Relaxed structures from a DFT study of gaseous OsOCl; name: chlorooxoosmium

They can include metastable forms and fragments. An ion may have rearranged or come apart. Learned potentials proposed many of the starting structures.

The neutral form of OsOCl (1 Cl, 1 O and 1 Os atoms, doublet), relaxed in ωB97X-D3(BJ):
3
pbc="F F F"
Os -0.364 0.13 -0.269
O -0.919 -1.411 -0.331
Cl 1.283 1.281 0.6

The cation of OsOCl (1 Cl, 1 O and 1 Os atoms, charge +1, triplet), relaxed in ωB97X-D3(BJ):
3
pbc="F F F"
Os -0.378 0.205 -0.326
O -0.889 -1.341 -0.33
Cl 1.267 1.136 0.657

The anion of OsOCl (1 Cl, 1 O and 1 Os atoms, charge -1, singlet), relaxed in ωB97X-D3(BJ):
3
pbc="F F F"
Os -0.142 -0.132 -0.067
O -1.307 -1.212 -0.62
Cl 1.449 1.344 0.687
